Relaxed structures: Fm-3m YP(100) on P21/c SrBiO3(010)

6 cells of YP(100) on 2 of SrBiO3(010), with [001] along [100]; the film is strained by +4.7% and −0.3% in the plane and −0.3% along its normal. The learned potential PET-MAD placed the film on the substrate, for up to three pairs of terminations. DFT then relaxed up to 6 Å on each side of the interface, with the rest of the substrate held and the rest of the film rigid, and the same atoms of each slab alone.

The interface (32 Bi, 96 O, 30 P, 32 Sr and 30 Y atoms), relaxed in r2SCAN+rVV10:
220
Lattice="5.9366 0 0 -0.0001 16.9575 0 0 0 50.4" pbc="T T F"
O 4.599 4.269 6.6
O 4.599 12.748 6.6
O 1.898 3.98 6.888
O 1.898 12.459 6.888
Sr 3.134 6.045 7.387
Sr 3.134 14.523 7.387
Bi 0.159 0.109 7.834
Bi 0.158 8.587 7.834
Sr 3.337 2.408 7.935
Bi 0.197 4.249 7.88
Sr 3.337 10.887 7.935
Bi 0.197 12.728 7.88
O 0.584 6.333 8.078
O 4.066 8.331 8.137
O 0.584 14.812 8.078
O 4.066 16.81 8.137
O 5.718 2.246 8.407
O 5.718 10.725 8.407
O 4.115 4.814 9.245
O 4.115 13.293 9.245
O 0.832 0.131 9.839
O 0.832 8.61 9.839
O 1.094 4.112 9.866
O 1.094 12.59 9.866
O 3.363 2.263 10.54
O 3.363 10.742 10.54
Sr 5.892 6.328 10.599
Sr 5.891 14.807 10.599
Bi 2.847 0.009 10.865
Bi 2.949 4.298 10.896
Bi 2.847 8.488 10.865
Bi 2.949 12.776 10.896
Sr 5.91 2.176 11.042
Sr 5.91 10.655 11.042
O 2.368 6.308 11.223
O 2.368 14.786 11.223
O 4.687 4.677 12.034
O 4.687 13.155 12.034
O 4.83 7.989 12.168
O 4.83 16.468 12.168
O 1.862 3.75 12.619
O 1.862 12.229 12.619
O 1.718 0.437 12.754
O 1.718 8.916 12.754
Sr 3.046 6.366 13.614
Sr 3.046 14.845 13.614
O 5.32 2.019 13.669
O 5.32 10.498 13.669
Bi 0 0 13.924
Bi 0 4.239 13.924
Bi 0 8.479 13.924
Bi 0 12.718 13.924
Sr 2.891 2.113 14.234
O 0.617 6.46 14.179
Sr 2.891 10.592 14.234
O 0.617 14.938 14.179
O 4.218 8.042 15.094
O 4.218 16.52 15.094
O 4.075 4.729 15.229
O 4.075 13.208 15.229
O 1.107 0.489 15.68
O 1.107 8.968 15.68
O 1.25 3.802 15.814
O 1.25 12.281 15.814
O 3.585 2.22 16.729
Sr 5.859 6.352 16.674
O 3.585 10.699 16.729
Sr 5.859 14.831 16.674
Bi 2.968 0 16.984
Bi 2.968 4.239 16.984
Bi 2.968 8.479 16.984
Bi 2.968 12.718 16.984
O 2.352 6.259 17.24
O 2.352 14.737 17.24
Sr 0.078 2.127 17.294
Sr 0.078 10.605 17.294
O 4.687 4.677 18.155
O 4.687 13.155 18.155
O 4.83 7.989 18.289
O 4.83 16.468 18.289
O 1.862 3.75 18.74
O 1.862 12.229 18.74
O 1.718 0.437 18.874
O 1.718 8.916 18.874
Sr 3.046 6.366 19.735
Sr 3.046 14.845 19.735
O 5.32 2.019 19.789
O 5.32 10.498 19.789
Bi 0 0 20.045
Bi 0 4.239 20.045
Bi 0 8.479 20.045
Bi 0 12.718 20.045
O 0.617 6.46 20.3
O 0.617 14.938 20.3
Sr 2.891 2.113 20.355
Sr 2.891 10.592 20.355
O 4.218 8.042 21.215
O 4.218 16.52 21.215
O 4.075 4.729 21.349
O 4.075 13.208 21.349
O 1.107 0.489 21.8
O 1.107 8.968 21.8
O 1.25 3.802 21.934
O 1.25 12.281 21.934
O 3.585 2.22 22.85
Sr 5.859 6.352 22.795
O 3.585 10.699 22.85
Sr 5.859 14.831 22.795
Bi 2.968 0 23.105
Bi 2.968 4.239 23.105
Bi 2.968 8.479 23.105
Bi 2.968 12.718 23.105
Sr 0.078 2.127 23.415
O 2.352 6.259 23.36
Sr 0.078 10.605 23.415
O 2.352 14.737 23.36
O 4.687 4.677 24.275
O 4.687 13.155 24.275
O 4.83 7.989 24.41
O 4.83 16.468 24.41
O 1.862 3.75 24.861
O 1.862 12.229 24.861
O 1.718 0.437 24.995
O 1.718 8.916 24.995
Sr 3.087 6.271 25.816
O 5.289 10.515 25.847
O 5.391 2.074 25.969
Sr 2.978 14.934 26.017
Bi 5.905 8.496 26.136
Bi 0.015 0.039 26.16
Bi 0.078 4.271 26.232
Bi 5.836 12.728 26.167
Sr 2.941 2.135 26.401
Sr 2.909 10.598 26.365
O 0.479 14.949 26.439
O 0.69 6.532 26.565
O 4.019 8.051 27.315
O 3.841 12.922 27.332
O 4.359 16.697 27.474
O 4.329 4.762 27.577
O 1.413 0.663 27.75
O 1.612 3.635 27.888
O 0.803 9.058 27.947
O 0.816 12.505 28.556
O 2.397 14.924 28.735
O 3.175 10.469 28.834
Sr 5.651 6.587 28.918
Sr 5.813 14.972 28.971
Bi 2.728 8.465 29.087
Bi 2.757 12.819 29.205
Bi 2.721 16.918 29.318
Sr 0.145 2.32 29.413
Bi 2.879 4.553 29.359
Sr 5.539 10.47 29.498
O 3.615 2.663 30.059
O 0.826 4.895 30.232
O 0.778 16.885 30.235
O 4.504 8.264 30.315
O 1.24 9.336 31.113
O 4.545 15.5 31.355
Y 3.752 2.532 32.318
Y 0.874 5.16 32.334
P 1.141 8.128 32.335
Y 0.644 16.529 32.328
P 3.876 5.292 32.418
Y 4.099 8.108 32.426
P 1.109 13.676 32.372
P 3.68 16.582 32.39
P 0.81 2.396 32.494
P 4.162 10.971 32.49
Y 4.011 13.72 32.62
Y 1.206 10.954 32.679
Y 0.943 2.455 35.248
Y 3.939 5.287 35.24
P 3.891 2.441 35.256
P 0.97 5.335 35.262
Y 1.041 8.127 35.3
P 4.018 8.117 35.308
Y 4.051 10.916 35.312
Y 1.03 13.801 35.289
P 4.003 13.775 35.33
P 0.959 16.58 35.277
Y 3.929 16.603 35.307
P 1.075 10.947 35.366
P 1.005 2.469 38.109
Y 3.973 2.469 38.109
Y 1.005 5.295 38.109
P 3.973 5.295 38.109
P 1.005 8.121 38.109
Y 3.973 8.121 38.109
Y 1.005 10.947 38.109
P 3.973 10.947 38.109
P 1.005 13.774 38.109
Y 3.973 13.774 38.109
Y 1.005 16.6 38.109
P 3.973 16.6 38.109
Y 1.01 2.47 40.946
P 3.97 2.471 40.915
P 1.002 5.298 40.915
Y 3.978 5.296 40.946
Y 1.01 8.122 40.946
P 3.97 8.124 40.915
Y 3.978 10.948 40.946
P 1.002 10.95 40.915
Y 1.01 13.775 40.946
P 3.97 13.776 40.915
P 1.002 16.602 40.915
Y 3.978 16.601 40.946
Y 3.976 2.47 43.651
Y 1.007 5.296 43.651
Y 3.976 8.123 43.651
Y 1.007 10.949 43.651
Y 3.976 13.775 43.651
Y 1.007 16.601 43.651
P 1.008 2.471 43.774
P 3.977 5.297 43.774
P 1.008 8.123 43.774
P 3.977 10.95 43.774
P 1.008 13.776 43.774
P 3.977 16.602 43.774

The strained slab of Fm-3m YP(100) alone (30 P and 30 Y atoms), relaxed in r2SCAN+rVV10:
60
Lattice="5.9366 0 0 -0.0001 16.9575 0 0 0 25.6" pbc="T T F"
P 1.026 2.51 7.136
P 3.994 5.337 7.136
P 1.026 8.162 7.136
P 3.994 10.989 7.136
P 1.026 13.815 7.136
P 3.995 16.641 7.136
Y 3.993 2.51 7.26
Y 1.025 5.336 7.26
Y 3.994 8.163 7.26
Y 1.026 10.989 7.259
Y 3.994 13.815 7.259
Y 1.025 16.641 7.26
Y 1.026 2.509 9.973
P 3.993 2.51 9.991
P 1.025 5.336 9.991
Y 3.994 5.336 9.973
Y 1.026 8.162 9.973
P 3.993 8.162 9.991
P 1.025 10.988 9.991
Y 3.994 10.988 9.973
Y 1.026 13.814 9.973
P 3.993 13.815 9.991
P 1.025 16.641 9.991
Y 3.994 16.641 9.973
P 1.025 2.509 12.801
Y 3.993 2.509 12.801
Y 1.025 5.335 12.801
P 3.993 5.335 12.801
P 1.024 8.162 12.801
Y 3.993 8.162 12.801
Y 1.024 10.988 12.801
P 3.993 10.988 12.801
P 1.025 13.814 12.801
Y 3.993 13.814 12.801
Y 1.025 16.64 12.801
P 3.993 16.64 12.801
Y 1.03 2.51 15.638
P 3.99 2.512 15.607
P 1.022 5.338 15.607
Y 3.998 5.336 15.638
Y 1.03 8.162 15.638
P 3.99 8.164 15.607
P 1.022 10.99 15.607
Y 3.998 10.989 15.638
Y 1.03 13.815 15.638
P 3.99 13.817 15.607
P 1.022 16.643 15.607
Y 3.998 16.641 15.638
Y 3.996 2.51 18.344
Y 1.027 5.337 18.344
Y 3.996 8.163 18.344
Y 1.027 10.989 18.344
Y 3.995 13.815 18.344
Y 1.027 16.642 18.344
P 1.028 2.511 18.466
P 3.997 5.338 18.466
P 1.028 8.164 18.466
P 3.997 10.99 18.466
P 1.028 13.816 18.466
P 3.997 16.642 18.466

The interface (32 Bi, 96 O, 30 P, 32 Sr and 30 Y atoms), relaxed in r2SCAN+rVV10:
220
Lattice="5.9366 0 0 -0.0001 16.9575 0 0 0 50.4" pbc="T T F"
O 2.196 4.132 6.782
O 2.196 12.61 6.782
O 2.017 0.178 6.856
O 2.017 8.657 6.856
O 5.594 2.022 7.441
O 5.594 10.501 7.441
Bi 0.302 4.194 7.529
Sr 3.011 6.359 7.453
Bi 0.302 12.673 7.529
Sr 3.01 14.838 7.453
Bi 0.252 0.072 7.837
Sr 3.162 2.161 7.828
Bi 0.252 8.55 7.837
Sr 3.162 10.64 7.828
O 0.532 6.455 7.896
O 0.532 14.934 7.896
O 4.296 8.163 8.684
O 4.296 16.642 8.684
O 4.075 4.813 9.072
O 4.075 13.291 9.072
O 1.095 3.921 9.546
O 1.095 12.4 9.546
O 0.988 0.391 9.718
O 0.988 8.87 9.718
O 3.486 2.247 10.42
Sr 5.824 6.309 10.396
O 3.486 10.726 10.42
Sr 5.824 14.787 10.396
Bi 2.954 0.021 10.743
Bi 2.941 4.277 10.698
Bi 2.954 8.499 10.743
Bi 2.941 12.756 10.698
Sr 0.01 2.209 11.04
O 2.315 6.28 11.004
Sr 0.01 10.688 11.04
O 2.315 14.759 11.004
O 4.687 4.677 11.885
O 4.687 13.155 11.885
O 4.83 7.989 12.019
O 4.83 16.468 12.019
O 1.862 3.75 12.47
O 1.862 12.229 12.47
O 1.718 0.437 12.604
O 1.718 8.916 12.604
O 5.32 2.019 13.52
Sr 3.046 6.366 13.465
O 5.32 10.498 13.52
Sr 3.046 14.845 13.465
Bi 0 0 13.775
Bi 0 4.239 13.775
Bi 0 8.479 13.775
Bi 0 12.718 13.775
O 0.617 6.46 14.03
O 0.617 14.938 14.03
Sr 2.891 2.113 14.085
Sr 2.891 10.592 14.085
O 4.218 8.042 14.945
O 4.218 16.52 14.945
O 4.075 4.729 15.079
O 4.075 13.208 15.079
O 1.107 0.489 15.53
O 1.107 8.968 15.53
O 1.25 3.802 15.665
O 1.25 12.281 15.665
Sr 5.859 6.352 16.525
Sr 5.859 14.831 16.525
O 3.585 2.22 16.58
O 3.585 10.699 16.58
Bi 2.968 0 16.835
Bi 2.968 4.239 16.835
Bi 2.968 8.479 16.835
Bi 2.968 12.718 16.835
Sr 0.078 2.127 17.145
O 2.352 6.259 17.09
Sr 0.078 10.605 17.145
O 2.352 14.737 17.09
O 4.687 4.677 18.006
O 4.687 13.155 18.006
O 4.83 7.989 18.14
O 4.83 16.468 18.14
O 1.862 3.75 18.591
O 1.862 12.229 18.591
O 1.718 0.437 18.725
O 1.718 8.916 18.725
O 5.32 2.019 19.64
Sr 3.046 6.366 19.585
O 5.32 10.498 19.64
Sr 3.046 14.845 19.585
Bi 0 0 19.895
Bi 0 4.239 19.895
Bi 0 8.479 19.895
Bi 0 12.718 19.895
Sr 2.891 2.113 20.206
O 0.617 6.46 20.151
Sr 2.891 10.592 20.206
O 0.617 14.938 20.151
O 4.218 8.042 21.066
O 4.218 16.52 21.066
O 4.075 4.729 21.2
O 4.075 13.208 21.2
O 1.107 0.489 21.651
O 1.107 8.968 21.651
O 1.25 3.802 21.785
O 1.25 12.281 21.785
Sr 5.859 6.352 22.646
Sr 5.859 14.831 22.646
O 3.585 2.22 22.7
O 3.585 10.699 22.7
Bi 2.968 0 22.956
Bi 2.968 4.239 22.956
Bi 2.968 8.479 22.956
Bi 2.968 12.718 22.956
O 2.352 6.259 23.211
O 2.352 14.737 23.211
Sr 0.078 2.127 23.266
Sr 0.078 10.605 23.266
O 4.687 4.677 24.126
O 4.687 13.155 24.126
O 4.83 7.989 24.26
O 4.83 16.468 24.26
O 1.862 3.75 24.711
O 1.862 12.229 24.711
O 1.718 0.437 24.846
O 1.718 8.916 24.846
Sr 3.095 6.286 25.698
O 5.309 2.048 25.766
Sr 3.022 14.916 25.828
Bi 0.075 12.751 25.901
Bi 5.92 0.042 25.989
Bi 0.014 4.219 26.049
Bi 0.027 8.409 26.043
O 5.422 10.485 25.985
O 0.508 14.93 26.075
Sr 2.932 10.543 26.337
Sr 2.857 2.095 26.396
O 0.68 6.422 26.363
O 4.175 16.672 27.213
O 4.095 4.722 27.357
O 4.221 7.958 27.359
O 1.08 0.354 27.739
O 1.571 12.32 27.676
O 4.605 12.98 27.744
O 1.184 3.697 27.791
O 1.282 8.958 27.931
O 2.56 14.798 28.354
Sr 0.169 14.804 28.556
O 3.479 2.115 28.815
Sr 5.811 6.234 28.799
O 3.599 10.633 28.832
Sr 0.037 10.868 28.838
Sr 5.846 2.108 29.135
Bi 2.97 8.521 29.146
Bi 3.054 12.811 29.094
Bi 3.051 16.731 29.14
Bi 2.989 4.175 29.185
O 1.982 6.616 29.931
O 5.053 4.305 30.132
O 4.774 15.877 30.108
O 0.077 12.693 30.779
O 5.443 7.799 31.067
Y 1.669 6.884 32.013
P 1.93 9.79 32.093
P 4.927 12.511 32.098
P 1.966 4.008 32.238
Y 4.964 4.051 32.221
Y 1.858 12.623 32.22
P 1.963 15.436 32.188
Y 4.953 15.497 32.164
P 5.02 1.305 32.298
P 4.648 6.894 32.288
Y 4.875 9.624 32.35
Y 2.04 1.278 32.446
P 1.981 6.951 35.034
Y 1.979 9.743 35.012
P 2.041 12.586 35.014
Y 2.02 15.41 35.045
P 2.022 1.286 35.118
Y 4.988 1.295 35.083
Y 2.004 4.156 35.052
P 4.959 4.151 35.109
Y 4.956 6.941 35.102
P 4.951 9.788 35.072
Y 5.017 12.627 35.05
P 4.972 15.416 35.09
Y 2.011 1.299 37.882
P 4.979 1.299 37.882
P 2.011 4.125 37.882
Y 4.979 4.125 37.882
Y 2.011 6.951 37.882
P 4.979 6.951 37.882
P 2.011 9.777 37.882
Y 4.979 9.777 37.882
Y 2.011 12.604 37.882
P 4.979 12.604 37.882
P 2.011 15.43 37.882
Y 4.979 15.43 37.882
P 2.008 1.301 40.688
Y 4.984 1.3 40.718
Y 2.016 4.126 40.718
P 4.976 4.128 40.688
P 2.008 6.954 40.688
Y 4.984 6.952 40.718
Y 2.016 9.778 40.718
P 4.976 9.78 40.688
P 2.008 12.606 40.688
Y 4.984 12.604 40.718
Y 2.016 15.431 40.718
P 4.976 15.433 40.688
Y 2.013 1.3 43.424
Y 4.982 4.126 43.424
Y 2.013 6.953 43.424
Y 4.982 9.779 43.424
Y 2.013 12.605 43.424
Y 4.982 15.431 43.424
P 4.983 1.301 43.546
P 2.014 4.127 43.546
P 4.983 6.953 43.546
P 2.014 9.78 43.546
P 4.983 12.606 43.546
P 2.014 15.432 43.546
